Relaxed structures from a DFT study of these cases:
- the reaction Co* + HCOOH(g) → Co(HCOO)* + H* (on O) at a top Co atom (originally bonded to 5 O) on bare CoO(100)
- a top Co atom (originally bonded to 5 O) carrying 1 HCOO (the surface has 1 H on its O atoms) on bare CoO(100)

They can include metastable forms and reference structures, such as a clean host or a free molecule. Learned potentials proposed many of the starting structures, and made any amorphous part.

A slab (CCo64H2O66), relaxed in r2SCAN+rVV10 with the first 32 atoms held:
133
Lattice="11.9444 0 0 2.9861 11.9028 0 0 0 25" pbc="T T F"
Co 1.493 1.45 6.023
Co 4.479 1.45 6.024
Co 7.465 1.45 6.023
Co 10.451 1.45 6.024
O 2.986 2.96 6
O 5.972 2.96 6
O 8.958 2.96 6
O 11.944 2.96 6
Co 1.493 4.425 6.023
Co 4.479 4.425 6.024
Co 7.465 4.425 6.024
Co 10.452 4.425 6.024
O 2.986 5.935 6
O 5.972 5.935 6
O 8.958 5.935 6
O 11.944 5.935 6
Co 4.479 7.401 6.023
Co 7.465 7.401 6.024
Co 10.451 7.401 6.024
Co 13.438 7.401 6.024
O 2.986 8.911 6
O 5.972 8.911 6
O 8.958 8.911 6
O 11.944 8.911 6
Co 4.479 10.377 6.023
Co 7.465 10.377 6.024
Co 10.451 10.377 6.023
Co 13.438 10.377 6.024
O 2.986 11.887 6
O 5.972 11.887 6
O 8.958 11.887 6
O 11.944 11.887 6
Co 2.984 0.022 8.096
Co 5.972 0.023 8.094
Co 8.961 0.021 8.098
Co 11.942 0.025 8.1
O 1.492 1.517 8.115
O 4.479 1.52 8.111
O 7.466 1.51 8.112
O 10.453 1.515 8.116
Co 2.984 3.001 8.102
Co 5.971 2.999 8.097
Co 8.958 2.996 8.096
Co 11.948 3.002 8.1
O 1.498 4.501 8.129
O 4.468 4.501 8.126
O 7.466 4.484 8.109
O 10.456 4.494 8.119
Co 2.98 5.977 8.12
Co 5.969 5.973 8.095
Co 8.961 5.973 8.095
Co 11.951 5.98 8.107
O 4.455 7.467 8.133
O 7.465 7.459 8.107
O 10.462 7.465 8.123
O 13.451 7.469 8.116
Co 5.969 8.949 8.092
Co 8.961 8.948 8.093
Co 11.952 8.947 8.107
Co 2.981 8.955 8.118
O 4.465 10.435 8.124
O 7.468 10.443 8.105
O 10.46 10.436 8.114
O 13.441 10.434 8.133
O 2.994 0.035 10.187
O 5.969 0.027 10.196
O 8.946 0.022 10.202
O 11.946 0.034 10.2
Co 1.495 1.518 10.223
Co 4.478 1.519 10.218
Co 7.464 1.513 10.219
Co 10.452 1.517 10.22
O 2.987 3.01 10.208
O 5.975 2.99 10.196
O 8.958 2.994 10.198
O 11.945 3.019 10.203
Co 1.494 4.503 10.247
Co 4.477 4.496 10.229
Co 7.468 4.484 10.215
Co 10.455 4.491 10.216
O 5.979 5.955 10.183
O 8.968 5.963 10.191
O 11.975 6.027 10.235
Co 4.478 7.471 10.226
Co 7.461 7.464 10.206
Co 10.448 7.469 10.236
Co 13.455 7.494 10.243
O 11.964 8.935 10.233
O 5.984 8.962 10.17
O 8.956 8.958 10.186
Co 4.481 10.442 10.224
Co 7.464 10.445 10.214
Co 10.443 10.447 10.209
Co 13.438 10.449 10.249
O 2.949 6.007 10.318
O 2.957 8.949 10.317
O 4.574 7.505 12.239
Co 2.993 0.086 12.296
Co 5.957 0.093 12.297
Co 8.967 0.104 12.3
Co 11.941 0.09 12.301
O 1.495 1.548 12.318
O 4.477 1.537 12.32
O 7.468 1.558 12.328
O 10.454 1.558 12.314
Co 2.987 3.035 12.307
Co 5.99 3.047 12.298
Co 11.948 3.029 12.311
Co 8.945 3.058 12.301
O 1.478 4.492 12.345
O 4.527 4.468 12.312
O 7.471 4.538 12.32
O 10.423 4.495 12.327
Co 11.847 5.901 12.306
Co 5.973 6.036 12.289
Co 8.903 6.047 12.289
O 7.452 7.51 12.298
O 10.359 7.51 12.309
Co 5.978 9.013 12.293
Co 8.92 9.007 12.29
Co 11.821 9.098 12.311
O 4.523 10.528 12.287
O 7.466 10.475 12.319
O 10.412 10.513 12.312
O 13.417 10.511 12.327
Co 3.066 5.909 12.432
Co 3.05 9.091 12.426
O 13.121 7.507 12.548
H 13.481 7.531 13.446
O 3.104 6.351 14.396
O 3.058 8.604 14.385
C 3.241 7.482 14.929
H 3.52 7.492 15.995

A slab (CCo64H2O66), relaxed in r2SCAN+rVV10 with the first 32 atoms held:
133
Lattice="11.9444 0 0 2.9861 11.9028 0 0 0 25" pbc="T T F"
Co 1.493 1.45 6.023
Co 4.479 1.45 6.024
Co 7.465 1.45 6.023
Co 10.451 1.45 6.024
O 2.986 2.96 6
O 5.972 2.96 6
O 8.958 2.96 6
O 11.944 2.96 6
Co 1.493 4.425 6.023
Co 4.479 4.425 6.024
Co 7.465 4.425 6.024
Co 10.452 4.425 6.024
O 2.986 5.935 6
O 5.972 5.935 6
O 8.958 5.935 6
O 11.944 5.935 6
Co 4.479 7.401 6.023
Co 7.465 7.401 6.024
Co 10.451 7.401 6.024
Co 13.438 7.401 6.024
O 2.986 8.911 6
O 5.972 8.911 6
O 8.958 8.911 6
O 11.944 8.911 6
Co 4.479 10.377 6.023
Co 7.465 10.377 6.024
Co 10.451 10.377 6.023
Co 13.438 10.377 6.024
O 2.986 11.887 6
O 5.972 11.887 6
O 8.958 11.887 6
O 11.944 11.887 6
Co 2.981 0.021 8.1
Co 5.972 0.026 8.098
Co 8.96 0.022 8.101
Co 11.944 0.023 8.102
O 1.494 1.519 8.122
O 4.474 1.524 8.123
O 7.466 1.517 8.117
O 10.456 1.522 8.123
Co 2.981 2.998 8.105
Co 5.97 3 8.1
Co 8.961 2.997 8.1
Co 11.951 2.999 8.106
O 1.497 4.491 8.097
O 4.465 4.49 8.13
O 7.467 4.482 8.114
O 10.456 4.485 8.121
Co 2.984 5.977 8.116
Co 5.97 5.973 8.095
Co 8.962 5.97 8.095
Co 11.952 5.972 8.096
O 4.463 7.461 8.127
O 7.469 7.459 8.108
O 10.462 7.457 8.114
O 13.451 7.461 8.131
Co 2.984 8.954 8.121
Co 5.971 8.951 8.094
Co 8.957 8.953 8.09
Co 11.946 8.954 8.095
O 4.47 10.438 8.122
O 7.464 10.449 8.105
O 10.449 10.446 8.108
O 13.441 10.441 8.123
O 2.994 0.034 10.194
O 5.972 0.034 10.203
O 8.953 0.036 10.2
O 11.935 0.037 10.198
Co 1.491 1.509 10.241
Co 4.472 1.518 10.225
Co 7.468 1.516 10.226
Co 10.461 1.517 10.227
O 2.944 3.032 10.247
O 5.971 2.991 10.207
O 8.973 3.002 10.217
O 11.99 3.042 10.241
Co 1.524 4.517 10.21
Co 4.473 4.498 10.235
Co 7.474 4.492 10.213
Co 10.466 4.488 10.231
O 11.981 5.924 10.214
O 5.985 5.959 10.183
O 8.978 5.971 10.196
Co 4.482 7.479 10.221
Co 7.467 7.472 10.209
Co 10.436 7.484 10.199
Co 13.431 7.485 10.233
O 5.986 8.961 10.176
O 8.947 8.968 10.183
O 11.915 8.957 10.184
Co 4.47 10.431 10.238
Co 7.461 10.449 10.216
Co 13.438 10.435 10.238
Co 10.446 10.451 10.219
O 2.959 5.964 10.3
O 2.981 8.96 10.278
Co 11.814 6.12 12.247
Co 11.952 0.047 12.304
Co 2.969 0.059 12.302
Co 5.982 0.081 12.304
Co 8.956 0.085 12.305
O 1.487 1.505 12.309
O 4.49 1.522 12.328
O 7.471 1.568 12.336
O 10.442 1.556 12.326
Co 3.093 2.989 12.345
Co 11.869 2.996 12.346
Co 5.999 3.062 12.292
Co 8.951 3.072 12.303
O 4.505 4.491 12.31
O 7.485 4.539 12.322
Co 5.999 6.037 12.278
Co 8.928 6.056 12.299
O 4.595 7.507 12.255
O 7.476 7.513 12.299
O 10.374 7.55 12.291
O 13.291 7.471 12.26
Co 5.978 9.02 12.299
Co 8.938 9.036 12.288
Co 11.94 9.033 12.3
O 4.493 10.483 12.304
O 7.465 10.485 12.32
O 10.444 10.496 12.323
O 13.412 10.509 12.306
O 10.478 4.555 12.352
Co 3.089 6.121 12.429
Co 2.974 8.981 12.463
O 1.508 4.321 12.726
H 1.568 4.634 13.643
O 2.809 6.255 14.405
O 2.916 8.514 14.416
C 2.799 7.394 14.958
H 2.678 7.39 16.054

A slab (CCo64H2O66), relaxed in r2SCAN+rVV10 with the first 32 atoms held:
133
Lattice="11.9444 0 0 2.9861 11.9028 0 0 0 25" pbc="T T F"
Co 1.493 1.45 6.023
Co 4.479 1.45 6.024
Co 7.465 1.45 6.023
Co 10.451 1.45 6.024
O 2.986 2.96 6
O 5.972 2.96 6
O 8.958 2.96 6
O 11.944 2.96 6
Co 1.493 4.425 6.023
Co 4.479 4.425 6.024
Co 7.465 4.425 6.024
Co 10.452 4.425 6.024
O 2.986 5.935 6
O 5.972 5.935 6
O 8.958 5.935 6
O 11.944 5.935 6
Co 4.479 7.401 6.023
Co 7.465 7.401 6.024
Co 10.451 7.401 6.024
Co 13.438 7.401 6.024
O 2.986 8.911 6
O 5.972 8.911 6
O 8.958 8.911 6
O 11.944 8.911 6
Co 4.479 10.377 6.023
Co 7.465 10.377 6.024
Co 10.451 10.377 6.023
Co 13.438 10.377 6.024
O 2.986 11.887 6
O 5.972 11.887 6
O 8.958 11.887 6
O 11.944 11.887 6
Co 2.981 0.021 8.1
Co 5.972 0.026 8.098
Co 8.96 0.022 8.101
Co 11.944 0.023 8.102
O 1.494 1.52 8.123
O 4.475 1.524 8.123
O 7.466 1.517 8.117
O 10.455 1.522 8.123
Co 2.981 2.998 8.105
Co 5.97 3 8.1
Co 8.961 2.997 8.099
Co 11.951 2.999 8.106
O 1.497 4.491 8.097
O 4.466 4.491 8.131
O 7.467 4.482 8.114
O 10.455 4.485 8.121
Co 2.983 5.976 8.116
Co 5.97 5.973 8.095
Co 8.963 5.97 8.095
Co 11.952 5.972 8.096
O 4.463 7.462 8.128
O 7.469 7.459 8.109
O 10.461 7.457 8.114
O 13.45 7.462 8.131
Co 2.984 8.954 8.121
Co 5.971 8.951 8.094
Co 8.957 8.954 8.09
Co 11.947 8.954 8.094
O 4.472 10.438 8.122
O 7.465 10.449 8.105
O 10.449 10.446 8.109
O 13.44 10.441 8.123
O 2.995 0.033 10.194
O 5.971 0.034 10.203
O 8.953 0.036 10.2
O 11.935 0.036 10.198
Co 1.49 1.51 10.241
Co 4.471 1.518 10.225
Co 7.468 1.516 10.226
Co 10.462 1.517 10.227
O 2.944 3.033 10.247
O 5.971 2.992 10.207
O 8.973 3.003 10.217
O 11.991 3.044 10.24
Co 1.526 4.517 10.209
Co 4.472 4.499 10.234
Co 7.474 4.492 10.213
Co 10.467 4.488 10.231
O 11.982 5.923 10.214
O 5.986 5.959 10.183
O 8.978 5.972 10.197
Co 4.482 7.479 10.221
Co 7.467 7.472 10.209
Co 10.437 7.485 10.198
Co 13.432 7.484 10.232
O 5.987 8.96 10.175
O 8.947 8.968 10.183
O 11.915 8.957 10.184
Co 4.47 10.431 10.238
Co 7.461 10.449 10.215
Co 13.438 10.435 10.238
Co 10.446 10.451 10.219
O 2.96 5.964 10.301
O 2.981 8.959 10.278
Co 11.815 6.119 12.246
Co 11.951 0.048 12.304
Co 2.969 0.059 12.301
Co 5.981 0.081 12.304
Co 8.956 0.085 12.306
O 1.487 1.504 12.308
O 4.489 1.522 12.328
O 7.47 1.568 12.336
O 10.441 1.557 12.326
Co 3.095 2.99 12.344
Co 11.87 2.996 12.345
Co 6 3.062 12.291
Co 8.951 3.073 12.303
O 4.508 4.492 12.31
O 7.487 4.539 12.322
Co 6 6.037 12.279
Co 8.93 6.057 12.299
O 4.596 7.507 12.255
O 7.476 7.513 12.299
O 13.291 7.471 12.26
O 10.375 7.55 12.29
Co 5.978 9.02 12.299
Co 8.938 9.037 12.288
Co 11.94 9.033 12.3
O 4.493 10.482 12.304
O 7.465 10.484 12.319
O 10.444 10.496 12.323
O 13.412 10.509 12.306
O 10.479 4.557 12.352
Co 3.089 6.121 12.429
Co 2.974 8.981 12.463
O 1.511 4.321 12.725
H 1.57 4.633 13.643
O 2.809 6.255 14.404
O 2.916 8.514 14.415
C 2.8 7.394 14.958
H 2.679 7.39 16.054

A slab (CCo64H2O66), relaxed in r2SCAN+rVV10 with the first 32 atoms held:
133
Lattice="11.9444 0 0 2.9861 11.9028 0 0 0 25" pbc="T T F"
Co 1.493 1.45 6.023
Co 4.479 1.45 6.024
Co 7.465 1.45 6.023
Co 10.451 1.45 6.024
O 2.986 2.96 6
O 5.972 2.96 6
O 8.958 2.96 6
O 11.944 2.96 6
Co 1.493 4.425 6.023
Co 4.479 4.425 6.024
Co 7.465 4.425 6.024
Co 10.452 4.425 6.024
O 2.986 5.935 6
O 5.972 5.935 6
O 8.958 5.935 6
O 11.944 5.935 6
Co 4.479 7.401 6.023
Co 7.465 7.401 6.024
Co 10.451 7.401 6.024
Co 13.438 7.401 6.024
O 2.986 8.911 6
O 5.972 8.911 6
O 8.958 8.911 6
O 11.944 8.911 6
Co 4.479 10.377 6.023
Co 7.465 10.377 6.024
Co 10.451 10.377 6.023
Co 13.438 10.377 6.024
O 2.986 11.887 6
O 5.972 11.887 6
O 8.958 11.887 6
O 11.944 11.887 6
Co 0.006 0.025 8.1
Co 2.981 0.021 8.106
Co 5.97 0.024 8.097
Co 8.962 0.02 8.099
O 1.498 1.508 8.127
O 4.468 1.508 8.127
O 7.465 1.51 8.115
O 10.461 1.508 8.121
Co 2.983 3.002 8.104
Co 5.968 3 8.098
Co 8.958 2.998 8.094
Co 11.951 3.001 8.101
O 1.498 4.491 8.124
O 4.472 4.489 8.123
O 7.464 4.487 8.108
O 10.452 4.482 8.111
Co 2.985 5.975 8.121
Co 5.97 5.973 8.096
Co 8.96 5.973 8.095
Co 11.944 5.975 8.098
O 4.47 7.47 8.124
O 7.463 7.471 8.115
O 10.451 7.469 8.111
O 13.449 7.473 8.125
Co 5.973 8.948 8.096
Co 2.985 8.951 8.112
Co 8.957 8.952 8.099
Co 11.945 8.952 8.099
O 4.48 10.441 8.092
O 7.461 10.449 8.12
O 10.448 10.445 8.113
O 13.446 10.446 8.13
O 0.056 0.011 10.238
O 5.965 0.027 10.206
O 8.971 0.029 10.201
Co 1.498 1.527 10.247
Co 4.476 1.521 10.222
Co 7.465 1.521 10.219
Co 10.452 1.526 10.212
O 2.987 2.994 10.221
O 5.969 2.998 10.195
O 8.954 3.003 10.194
O 11.946 2.992 10.207
Co 1.496 4.509 10.239
Co 4.472 4.507 10.237
Co 7.465 4.493 10.214
Co 10.449 4.491 10.218
O 5.987 5.971 10.183
O 8.959 5.979 10.188
O 11.927 5.966 10.187
Co 4.477 7.466 10.223
Co 7.464 7.466 10.215
Co 10.448 7.467 10.222
Co 13.429 7.464 10.22
O 5.956 8.997 10.203
O 8.949 8.96 10.203
O 11.928 8.968 10.192
Co 4.457 10.44 10.192
Co 10.451 10.449 10.217
Co 13.456 10.439 10.247
Co 7.463 10.45 10.232
O 2.982 5.985 10.267
O 3.008 9 10.264
O 5.931 11.892 10.254
O 4.583 7.536 12.232
O 13.325 7.504 12.245
Co 5.995 0.089 12.302
Co 8.95 0.095 12.295
Co 11.85 0.148 12.299
Co 3.048 0.159 12.334
O 4.5 1.561 12.317
O 7.465 1.557 12.318
O 10.424 1.597 12.31
Co 2.976 3.085 12.313
Co 5.98 3.072 12.295
Co 8.947 3.083 12.296
Co 11.943 3.079 12.308
O 1.469 4.506 12.328
O 4.499 4.506 12.325
O 7.468 4.532 12.308
O 10.443 4.54 12.316
Co 5.959 6.028 12.293
Co 8.968 6.037 12.297
Co 11.938 6.036 12.304
O 7.499 7.484 12.305
O 10.429 7.515 12.319
Co 6.08 8.962 12.304
Co 8.991 9.014 12.3
Co 11.939 9.025 12.288
O 7.481 10.481 12.342
O 10.466 10.493 12.325
O 13.468 10.529 12.321
O 1.482 1.542 12.361
Co 2.932 8.865 12.437
Co 2.986 6.014 12.466
O 4.582 10.519 12.69
H 4.411 10.409 13.639
O 3.037 6.46 14.43
O 3.137 8.722 14.425
C 3.134 7.583 14.975
H 3.225 7.584 16.075
